Relaxed point defects in Sr2Hf7O16 (R-3)

Each is one defect in a periodic cell, named by the atoms that it adds and removes. Nearby atoms may have rearranged, and its site needn't be the most stable one. Unless it was free, the lattice is the bulk crystal's, which may come from another functional.

One O vacancy (Hf28O63Sr8), relaxed in r2SCAN:
99
Lattice="-6.3758 -3.6811 8.8882 0 7.3622 8.8882 0 0 -26.6647" pbc="T T T"
Hf 0 0 -26.649
O -2.357 0.263 -21.409
Hf -0.843 1.828 -20.852
O 0 0 -20.374
O -0.01 3.681 -20.349
O -1.433 1.816 -18.914
Sr 0 0 -17.817
Hf -3.171 1.832 -17.756
Sr -0.004 3.675 -17.771
O -5.469 -2.171 -16.632
O -2.232 0.307 -16.613
O -2.282 3.351 -16.635
O -3.185 -1.835 -15.182
Hf -5.176 -1.639 -14.693
Hf -1.949 -0.225 -14.677
Hf -1.994 3.88 -14.701
O -1.361 1.741 -14.166
O -4.153 0.327 -14.102
O -4.014 3.423 -14.12
O -0.959 5.847 -14.126
O -4.969 -1.771 -12.521
O -2.218 -0.321 -12.513
O -5.546 2.106 -12.514
O -1.773 3.73 -12.535
Hf -4.36 0.203 -11.951
Hf -4.023 3.661 -11.951
Hf -1.162 5.718 -11.964
Hf -1.178 1.641 -11.935
O -3.185 1.834 -11.463
O -3.183 5.513 -11.46
O 0 0 -11.379
O -4.063 -0.312 -9.998
O -0.9 2.188 -10.008
O -4.615 3.653 -10.011
O -0.856 5.213 -10.025
Sr 0 0 -8.863
Sr -3.192 1.839 -8.868
Hf -0.001 3.7 -8.868
Sr -3.181 5.521 -8.882
O -4.994 -1.901 -7.725
O -2.301 -0.343 -7.734
O -5.521 2.141 -7.744
O -1.761 3.711 -7.747
O -6.372 -0.005 -6.294
O 0 0 -6.283
O -3.187 1.84 -6.321
Hf -5.596 -1.881 -5.789
Hf -2.006 0.191 -5.798
Hf -5.208 1.621 -5.805
Hf -2.363 3.695 -5.812
O -0.827 5.313 -5.278
O -4.016 -0.248 -5.214
O -0.958 2.175 -5.232
O -4.584 3.608 -5.238
O -5.545 -1.6 -3.625
O -1.779 0.069 -3.626
O -5.425 1.508 -3.633
O -2.344 3.962 -3.647
Hf -4.02 -0.007 -3.062
Hf -1.158 2.048 -3.062
Hf -4.371 3.497 -3.076
Hf -0.832 5.521 -3.047
O -3.195 -1.84 -2.575
O -3.183 1.849 -2.572
O -4.614 -0.007 -1.11
O -0.856 1.539 -1.123
O -4.087 4.014 -1.137
O -1.445 5.489 -1.12
Sr -3.187 -1.837 0.02
Sr -3.191 1.847 0.006
Hf -3.203 5.512 0.021
O -1.761 0.03 1.145
O -2.333 3.982 1.141
O -5.523 -1.517 1.154
O -5.526 1.594 1.164
O -3.189 -1.841 2.567
O -3.194 1.84 2.594
O 0 3.682 2.567
Hf -5.208 -2.039 3.09
Hf -2.368 0.018 3.083
Hf -5.207 2.106 3.099
Hf -2.018 3.468 3.076
O -4.187 3.989 3.611
O -4.583 -0.079 3.674
O -0.833 1.588 3.651
O -1.405 5.446 3.656
O -2.259 3.351 5.241
O -5.427 -2.175 5.262
O -4.989 1.921 5.263
Hf -4.372 -0.196 5.826
Hf -4.366 3.881 5.841
Hf -1.194 5.335 5.826
O -6.372 0.006 6.313
O -4.075 0.319 7.779
O -4.031 3.367 7.768
O -0.905 5.851 7.765
Sr -6.373 -0.003 8.908
O -4.928 1.86 10.042
Hf -5.538 1.849 11.979
